Relaxed structures from a DFT study of the L10 TiAl(101) / 4 atomic planes of hcp Ru(0001) / L10 TiAl(101) junction

They can include metastable forms and reference structures, such as a clean host or a free molecule. Learned potentials proposed many of the starting structures, and made any amorphous part.

The stack (20 Al, 16 Ru and 20 Ti atoms), relaxed in r2SCAN under constraints:
56
Lattice="5.5163 0 0 -2.7581 4.8123 0 0 0 43" pbc="T T F"
Al 1.379 0.707 6.5
Al 4.137 0.707 6.5
Ti 0 3.113 6.5
Ti 2.758 3.113 6.5
Ti 0 1.528 8.831
Ti 2.758 1.528 8.831
Al -1.379 3.934 8.831
Al 1.379 3.934 8.831
Al 1.379 2.35 11.162
Al 4.137 2.35 11.162
Ti 0 4.759 11.156
Ti 2.758 4.759 11.156
Al 1.379 0.767 13.492
Al 4.137 0.767 13.492
Ti 0.001 3.176 13.494
Ti 2.76 3.176 13.494
Ti 0.002 1.543 15.824
Ti 2.76 1.543 15.824
Al -1.388 3.943 15.866
Al 1.37 3.943 15.866
Ru -0.04 4.784 17.945
Ru 2.719 4.784 17.945
Ru 1.335 2.375 17.963
Ru 4.093 2.375 17.963
Ru -0.041 1.567 20.052
Ru 2.717 1.567 20.052
Ru -1.415 3.988 20.054
Ru 1.344 3.988 20.054
Ru 1.342 2.373 22.129
Ru 4.1 2.373 22.129
Ru -0.032 4.794 22.132
Ru 2.726 4.794 22.132
Ru -0.033 1.577 24.238
Ru 2.725 1.577 24.238
Ru -1.408 3.986 24.221
Ru 1.35 3.986 24.221
Al 1.32 2.418 26.318
Al 4.079 2.418 26.318
Ti 2.69 0.006 26.36
Ti 5.448 0.006 26.36
Al 1.313 0.782 28.692
Al 4.071 0.782 28.692
Ti -0.067 3.185 28.69
Ti 2.691 3.185 28.69
Ti -0.064 1.603 31.028
Ti 2.694 1.603 31.028
Al -1.444 4.012 31.022
Al 1.315 4.012 31.022
Ti 2.695 0.022 33.353
Ti 5.453 0.022 33.353
Al 1.316 2.428 33.353
Al 4.074 2.428 33.353
Al 1.316 0.843 35.685
Al 4.074 0.843 35.685
Ti -0.063 3.249 35.685
Ti 2.695 3.249 35.685

The stack (20 Al, 16 Ru and 20 Ti atoms), relaxed in r2SCAN under constraints:
56
Lattice="5.5163 0 0 -2.7581 4.8123 0 0 0 43" pbc="T T F"
Al 1.379 0.707 6.5
Al 4.137 0.707 6.5
Ti 0 3.113 6.5
Ti 2.758 3.113 6.5
Ti 0 1.528 8.831
Ti 2.758 1.528 8.831
Al -1.379 3.934 8.831
Al 1.379 3.934 8.831
Al 1.381 2.352 11.162
Al 4.139 2.352 11.162
Ti 0.002 4.76 11.156
Ti 2.76 4.76 11.156
Al 1.382 0.771 13.49
Al 4.14 0.771 13.49
Ti 0.003 3.18 13.493
Ti 2.761 3.18 13.493
Ti 0.002 1.547 15.819
Ti 2.76 1.547 15.819
Al -1.375 3.948 15.866
Al 1.383 3.948 15.866
Ru -2.749 4.796 17.945
Ru 0.009 4.796 17.945
Ru 1.388 2.383 17.961
Ru 4.146 2.383 17.961
Ru 0.01 1.577 20.048
Ru 2.768 1.577 20.048
Ru -1.367 3.995 20.052
Ru 1.391 3.995 20.052
Ru 1.39 2.377 22.125
Ru 4.149 2.377 22.125
Ru -2.745 4.802 22.127
Ru 0.013 4.802 22.127
Ru 0.014 1.59 24.242
Ru 2.772 1.59 24.242
Ru -1.364 3.987 24.213
Ru 1.394 3.987 24.213
Ti -0.01 0.036 26.333
Ti 2.748 0.036 26.334
Al -1.383 2.449 26.327
Al 1.375 2.449 26.327
Al 1.37 0.818 28.685
Al 4.128 0.818 28.685
Ti -0.009 3.234 28.684
Ti 2.75 3.234 28.684
Al 1.37 2.375 30.998
Al 4.128 2.375 30.998
Ti -0.01 4.781 31.038
Ti 2.749 4.781 31.038
Ti -0.01 1.563 33.345
Ti 2.748 1.563 33.345
Al -1.389 3.969 33.345
Al 1.369 3.969 33.345
Al 1.369 0.742 35.677
Al 4.127 0.742 35.677
Ti -0.01 3.148 35.677
Ti 2.748 3.148 35.677

The stack (20 Al, 16 Ru and 20 Ti atoms), relaxed in r2SCAN under constraints:
56
Lattice="5.5163 0 0 -2.7581 4.8123 0 0 0 43" pbc="T T F"
Al 1.379 0.707 6.5
Al 4.137 0.707 6.5
Ti 0 3.113 6.5
Ti 2.758 3.113 6.5
Ti 0 1.528 8.831
Ti 2.758 1.528 8.831
Al -1.379 3.934 8.831
Al 1.379 3.934 8.831
Al 1.375 2.347 11.163
Al 4.133 2.347 11.163
Ti 0.001 4.754 11.156
Ti 2.759 4.754 11.156
Al 1.382 0.76 13.491
Al 4.141 0.76 13.491
Ti -0.02 3.175 13.496
Ti 2.738 3.175 13.496
Ti 0.067 1.564 15.845
Ti 2.825 1.564 15.845
Al -1.381 3.952 15.838
Al 1.377 3.952 15.838
Ru 0.928 0.461 17.956
Ru 3.687 0.461 17.956
Ru -0.462 2.885 17.972
Ru 2.296 2.885 17.972
Ru -0.477 1.276 20.056
Ru 2.282 1.276 20.056
Ru -1.844 3.692 20.081
Ru 0.915 3.692 20.081
Ru 0.912 0.491 22.142
Ru 3.671 0.491 22.142
Ru -0.464 2.872 22.143
Ru 2.295 2.872 22.143
Ru -1.843 3.693 24.231
Ru 0.915 3.693 24.231
Ru -0.467 1.277 24.256
Ru 2.291 1.277 24.256
Al 0.929 0.442 26.336
Al 3.687 0.442 26.336
Ti -0.443 2.855 26.364
Ti 2.315 2.855 26.364
Al 0.933 2.071 28.699
Al 3.691 2.071 28.699
Ti -0.445 4.478 28.703
Ti 2.313 4.478 28.703
Ti -0.447 1.249 31.037
Ti 2.311 1.249 31.037
Al -1.826 3.653 31.032
Al 0.932 3.653 31.032
Al 0.931 0.423 33.362
Al 3.689 0.423 33.362
Ti -0.448 2.829 33.362
Ti 2.31 2.829 33.362
Al 0.931 2.008 35.693
Al 3.689 2.008 35.693
Ti -0.448 4.414 35.693
Ti 2.31 4.414 35.693

The stack (20 Al, 16 Ru and 20 Ti atoms), relaxed in r2SCAN under constraints:
56
Lattice="5.5163 0 0 -2.7581 4.8123 0 0 0 43" pbc="T T F"
Al 1.379 0.707 6.5
Al 4.137 0.707 6.5
Ti 0 3.113 6.5
Ti 2.758 3.113 6.5
Ti 0 1.528 8.831
Ti 2.758 1.528 8.831
Al -1.379 3.934 8.831
Al 1.379 3.934 8.831
Al 1.379 2.351 11.161
Al 4.137 2.351 11.161
Ti -0.001 4.76 11.157
Ti 2.757 4.76 11.157
Al 1.382 0.767 13.494
Al 4.14 0.767 13.494
Ti 0.006 3.176 13.491
Ti 2.764 3.176 13.491
Ti 0.013 1.547 15.831
Ti 2.771 1.547 15.831
Al -1.413 3.948 15.859
Al 1.345 3.948 15.859
Ru 2.575 0.001 17.946
Ru 5.333 0.001 17.946
Ru 1.178 2.418 17.961
Ru 3.937 2.418 17.961
Ru -0.195 1.599 20.053
Ru 2.563 1.599 20.053
Ru -1.556 4.02 20.056
Ru 1.202 4.02 20.056
Ru 1.196 2.411 22.117
Ru 3.954 2.411 22.117
Ru -0.164 4.81 22.14
Ru 2.594 4.81 22.14
Ru -0.179 1.603 24.225
Ru 2.579 1.603 24.225
Ru -1.557 3.996 24.239
Ru 1.201 3.996 24.239
Al 0.809 2.631 26.349
Al 3.567 2.631 26.349
Ti 2.113 0.244 26.355
Ti 4.871 0.244 26.355
Ti -0.556 1.854 28.696
Ti 2.202 1.854 28.696
Al -1.961 4.251 28.704
Al 0.798 4.251 28.704
Al 0.804 1.021 31.03
Al 3.562 1.021 31.03
Ti -0.58 3.428 31.037
Ti 2.178 3.428 31.037
Ti 2.178 0.198 33.361
Ti 4.936 0.198 33.361
Al 0.799 2.604 33.361
Al 3.557 2.604 33.361
Ti -0.58 1.783 35.693
Ti 2.178 1.783 35.693
Al -1.959 4.189 35.693
Al 0.799 4.189 35.693

The stack (20 Al, 16 Ru and 20 Ti atoms), relaxed in r2SCAN under constraints:
56
Lattice="5.5163 0 0 -2.7581 4.8123 0 0 0 43" pbc="T T F"
Al 1.379 0.707 6.5
Al 4.137 0.707 6.5
Ti 0 3.113 6.5
Ti 2.758 3.113 6.5
Ti 0 1.528 8.831
Ti 2.758 1.528 8.831
Al -1.379 3.934 8.831
Al 1.379 3.934 8.831
Ti -0.001 4.745 11.138
Ti 2.758 4.745 11.138
Al 1.379 2.339 11.179
Al 4.137 2.339 11.179
Al 1.378 0.781 13.491
Al 4.137 0.781 13.491
Ti 0 3.197 13.494
Ti 2.758 3.197 13.494
Ti 2.756 0.001 15.842
Ti 5.514 0.001 15.842
Al -1.377 2.413 15.852
Al 1.381 2.413 15.852
Ru 0.012 1.55 17.938
Ru 2.77 1.551 17.938
Ru -1.366 3.951 17.965
Ru 1.392 3.951 17.965
Ru 0.011 4.764 20.05
Ru 2.769 4.764 20.049
Ru 1.388 2.342 20.054
Ru 4.147 2.342 20.054
Ru 0.008 1.539 22.13
Ru 2.766 1.539 22.13
Ru -1.369 3.962 22.126
Ru 1.389 3.962 22.126
Ru 1.386 2.352 24.215
Ru 4.144 2.352 24.215
Ru 0.008 4.753 24.242
Ru 2.766 4.753 24.242
Ti 0.013 1.49 26.338
Ti 2.771 1.49 26.338
Al -1.368 3.89 26.328
Al 1.39 3.89 26.328
Al 1.392 0.71 28.688
Al 4.15 0.71 28.688
Ti 0.012 3.107 28.686
Ti 2.77 3.107 28.685
Ti 0.014 1.56 31.041
Ti 2.772 1.56 31.041
Al -1.366 3.965 31
Al 1.393 3.965 31
Al 1.393 2.371 33.348
Al 4.151 2.371 33.348
Ti 0.014 4.778 33.348
Ti 2.772 4.778 33.348
Al 1.393 0.786 35.679
Al 4.151 0.786 35.679
Ti 0.014 3.192 35.679
Ti 2.772 3.192 35.679

The stack (20 Al, 16 Ru and 20 Ti atoms), relaxed in r2SCAN under constraints:
56
Lattice="5.5163 0 0 -2.7581 4.8123 0 0 0 43" pbc="T T F"
Al 1.379 0.707 6.5
Al 4.137 0.707 6.5
Ti 0 3.113 6.5
Ti 2.758 3.113 6.5
Ti 0 1.528 8.831
Ti 2.758 1.528 8.831
Al -1.379 3.934 8.831
Al 1.379 3.934 8.831
Al 1.382 2.35 11.162
Al 4.14 2.35 11.162
Ti 0.001 4.759 11.156
Ti 2.759 4.759 11.156
Al 1.386 0.766 13.492
Al 4.144 0.766 13.492
Ti 0.011 3.175 13.492
Ti 2.769 3.175 13.492
Ti 0.019 1.544 15.831
Ti 2.777 1.544 15.831
Al -1.41 3.944 15.859
Al 1.348 3.944 15.859
Ru 2.564 0.009 17.945
Ru 5.322 0.009 17.945
Ru 1.166 2.426 17.963
Ru 3.924 2.426 17.963
Ru -0.206 1.607 20.054
Ru 2.552 1.607 20.054
Ru -1.568 4.028 20.059
Ru 1.191 4.028 20.059
Ru 2.582 0.006 22.142
Ru 5.34 0.006 22.142
Ru 1.187 2.419 22.117
Ru 3.945 2.419 22.117
Ru -0.189 1.62 24.227
Ru 2.569 1.62 24.227
Ru -1.581 3.999 24.245
Ru 1.177 3.999 24.245
Ti 2.012 0.313 26.338
Ti 4.77 0.313 26.338
Al 0.693 2.703 26.374
Al 3.451 2.703 26.374
Ti -0.657 1.916 28.703
Ti 2.101 1.916 28.703
Al -2.059 4.326 28.712
Al 0.699 4.326 28.712
Al 0.702 2.78 31.018
Al 3.46 2.78 31.018
Ti 2.076 0.373 31.06
Ti 4.834 0.373 31.06
Al 0.7 1.189 33.367
Al 3.458 1.189 33.367
Ti -0.679 3.596 33.367
Ti 2.079 3.596 33.367
Ti -0.679 2.01 35.698
Ti 2.079 2.01 35.698
Al -2.058 4.417 35.698
Al 0.7 4.417 35.698

The stack (20 Al, 16 Ru and 20 Ti atoms, net moment 3.5 μB), relaxed in r2SCAN under constraints:
56
Lattice="5.5163 0 0 -2.7581 4.8123 0 0 0 43" pbc="T T F"
Al 1.379 0.707 6.5
Al 4.137 0.707 6.5
Ti 0 3.113 6.5
Ti 2.758 3.113 6.5
Ti 0 1.528 8.831
Ti 2.758 1.528 8.831
Al -1.379 3.934 8.831
Al 1.379 3.934 8.831
Al 1.38 2.34 11.162
Al 4.138 2.34 11.162
Ti 0.001 4.747 11.161
Ti 2.759 4.747 11.161
Al 1.381 0.757 13.493
Al 4.139 0.757 13.493
Ti 0.003 3.168 13.496
Ti 2.761 3.168 13.496
Ti 0.003 1.534 15.824
Ti 2.761 1.534 15.824
Al -1.385 3.936 15.872
Al 1.373 3.936 15.872
Ru 1.34 2.381 17.971
Ru 4.098 2.381 17.971
Ru -0.036 4.789 17.951
Ru 2.723 4.789 17.951
Ru -0.037 1.573 20.057
Ru 2.721 1.573 20.057
Ru -1.411 3.994 20.06
Ru 1.347 3.994 20.06
Ru 1.345 2.378 22.133
Ru 4.103 2.378 22.133
Ru -0.029 4.799 22.136
Ru 2.729 4.799 22.136
Ru -0.031 1.582 24.242
Ru 2.727 1.582 24.242
Ru -1.407 3.991 24.222
Ru 1.351 3.991 24.222
Al 1.322 2.436 26.321
Al 4.08 2.436 26.321
Ti 2.692 0.025 26.369
Ti 5.45 0.025 26.369
Al 1.315 0.802 28.7
Al 4.073 0.802 28.7
Ti -0.066 3.204 28.698
Ti 2.692 3.204 28.698
Ti -0.063 1.625 31.033
Ti 2.695 1.625 31.033
Al -1.442 4.032 31.031
Al 1.316 4.032 31.031
Ti 2.696 0.032 33.362
Ti 5.454 0.032 33.362
Al 1.317 2.438 33.362
Al 4.075 2.438 33.362
Al 1.317 0.853 35.693
Al 4.075 0.853 35.693
Ti -0.063 3.259 35.693
Ti 2.696 3.259 35.693

The stack (20 Al, 16 Ru and 20 Ti atoms, net moment 0.2 μB), relaxed in r2SCAN under constraints:
56
Lattice="5.5163 0 0 -2.7581 4.8123 0 0 0 43" pbc="T T F"
Al 1.379 0.707 6.5
Al 4.137 0.707 6.5
Ti 0 3.113 6.5
Ti 2.758 3.113 6.5
Ti 0 1.528 8.831
Ti 2.758 1.528 8.831
Al -1.379 3.934 8.831
Al 1.379 3.934 8.831
Al 1.38 2.337 11.159
Al 4.138 2.337 11.159
Ti -0.001 4.745 11.16
Ti 2.758 4.745 11.16
Al 1.381 0.751 13.494
Al 4.14 0.751 13.494
Ti 0.006 3.16 13.49
Ti 2.765 3.16 13.49
Ti 0.01 1.532 15.83
Ti 2.768 1.532 15.83
Al -1.411 3.933 15.86
Al 1.347 3.933 15.86
Ru -0.162 4.799 17.945
Ru 2.596 4.799 17.945
Ru 1.204 2.405 17.964
Ru 3.962 2.405 17.964
Ru -0.173 1.586 20.053
Ru 2.585 1.586 20.053
Ru -1.536 4.009 20.058
Ru 1.222 4.009 20.058
Ru 1.216 2.397 22.117
Ru 3.974 2.397 22.117
Ru -0.145 4.798 22.141
Ru 2.614 4.798 22.141
Ru -0.161 1.591 24.227
Ru 2.597 1.591 24.227
Ru -1.54 3.982 24.238
Ru 1.218 3.982 24.238
Ti 2.118 0.241 26.352
Ti 4.876 0.241 26.352
Al 0.813 2.629 26.352
Al 3.571 2.629 26.352
Ti -0.553 1.841 28.699
Ti 2.205 1.841 28.699
Al -1.957 4.239 28.701
Al 0.802 4.239 28.701
Al 0.806 1.009 31.033
Al 3.564 1.009 31.033
Ti -0.578 3.415 31.032
Ti 2.181 3.415 31.032
Ti 2.178 0.198 33.361
Ti 4.936 0.198 33.361
Al 0.799 2.604 33.361
Al 3.557 2.604 33.361
Ti -0.58 1.783 35.693
Ti 2.178 1.783 35.693
Al -1.959 4.189 35.693
Al 0.799 4.189 35.693

One of the parted halves (10 Al, 16 Ru and 10 Ti atoms), relaxed in r2SCAN with the first 8 atoms held:
36
Lattice="5.5163 0 0 -2.7581 4.8123 0 0 0 43" pbc="T T F"
Al 1.379 0.707 6.5
Al 4.137 0.707 6.5
Ti 0 3.113 6.5
Ti 2.758 3.113 6.5
Ti 0 1.528 8.831
Ti 2.758 1.528 8.831
Al -1.379 3.934 8.831
Al 1.379 3.934 8.831
Al 1.38 2.35 11.16
Al 4.138 2.35 11.16
Ti 0.001 4.76 11.157
Ti 2.759 4.76 11.157
Al 1.381 0.763 13.499
Al 4.139 0.763 13.499
Ti 0.003 3.167 13.485
Ti 2.762 3.166 13.485
Al -1.384 3.944 15.847
Al 1.374 3.944 15.847
Ti 0.004 1.549 15.853
Ti 2.762 1.549 15.853
Ru 1.348 2.377 17.941
Ru 4.107 2.377 17.941
Ru -0.028 4.753 17.924
Ru 2.73 4.753 17.924
Ru -0.029 1.553 20.038
Ru 2.729 1.553 20.038
Ru -1.407 3.982 20.044
Ru 1.352 3.982 20.044
Ru 1.35 2.367 22.134
Ru 4.109 2.367 22.134
Ru -0.029 4.77 22.144
Ru 2.729 4.77 22.144
Ru -0.029 1.554 24.145
Ru 2.73 1.554 24.145
Ru -1.408 3.974 24.153
Ru 1.35 3.974 24.153

One of the parted halves (10 Al, 16 Ru and 10 Ti atoms, net moment 1.8 μB), relaxed in r2SCAN with the first 8 atoms held:
36
Lattice="5.5163 0 0 -2.7581 4.8123 0 0 0 43" pbc="T T F"
Al 1.379 0.707 6.5
Al 4.137 0.707 6.5
Ti 0 3.113 6.5
Ti 2.758 3.113 6.5
Ti 0 1.528 8.831
Ti 2.758 1.528 8.831
Al -1.379 3.934 8.831
Al 1.379 3.934 8.831
Al 1.38 2.34 11.161
Al 4.138 2.34 11.161
Ti 0.001 4.748 11.16
Ti 2.759 4.748 11.16
Al 1.381 0.756 13.498
Al 4.139 0.756 13.498
Ti 0.003 3.162 13.489
Ti 2.761 3.162 13.489
Ti 0.002 1.539 15.847
Ti 2.76 1.539 15.847
Al -1.382 3.936 15.86
Al 1.376 3.936 15.86
Ru -0.02 4.772 17.934
Ru 2.739 4.772 17.934
Ru 1.359 2.393 17.959
Ru 4.117 2.393 17.96
Ru -0.019 1.571 20.048
Ru 2.739 1.571 20.048
Ru -1.397 4 20.057
Ru 1.361 4 20.057
Ru 1.36 2.385 22.145
Ru 4.118 2.384 22.146
Ru -0.02 4.79 22.154
Ru 2.738 4.79 22.154
Ru -0.019 1.574 24.157
Ru 2.738 1.574 24.157
Ru -1.399 3.989 24.164
Ru 1.358 3.99 24.164

One of the parted halves (10 Al and 10 Ti atoms), relaxed in r2SCAN with the first 8 atoms held:
20
Lattice="5.5163 0 0 -2.7581 4.8123 0 0 0 43" pbc="T T F"
Ti 2.696 0.032 33.362
Ti 5.454 0.032 33.362
Al 1.317 2.438 33.362
Al 4.075 2.438 33.362
Al 1.317 0.853 35.693
Al 4.075 0.853 35.693
Ti -0.063 3.259 35.693
Ti 2.696 3.259 35.693
Al 1.312 2.313 26.29
Al 4.069 2.313 26.289
Ti -0.069 4.732 26.433
Ti 2.691 4.732 26.432
Al 1.313 0.769 28.69
Al 4.071 0.769 28.689
Ti -0.066 3.168 28.704
Ti 2.692 3.169 28.704
Ti -0.065 1.601 31.028
Ti 2.694 1.601 31.028
Al -1.443 4.008 31.03
Al 1.315 4.008 31.03

One of the parted halves (10 Al and 10 Ti atoms, net moment 6.4 μB), relaxed in r2SCAN with the first 8 atoms held:
20
Lattice="5.5163 0 0 -2.7581 4.8123 0 0 0 43" pbc="T T F"
Ti 2.696 0.032 33.362
Ti 5.454 0.032 33.362
Al 1.317 2.438 33.362
Al 4.075 2.438 33.362
Al 1.317 0.853 35.693
Al 4.075 0.853 35.693
Ti -0.063 3.259 35.693
Ti 2.696 3.259 35.693
Al 1.313 2.259 26.277
Al 4.071 2.26 26.276
Ti -0.066 4.683 26.463
Ti 2.692 4.683 26.463
Al 1.313 0.791 28.697
Al 4.071 0.791 28.697
Ti -0.066 3.2 28.708
Ti 2.692 3.2 28.708
Ti -0.064 1.615 31.03
Ti 2.694 1.615 31.031
Al -1.443 4.023 31.036
Al 1.315 4.023 31.036
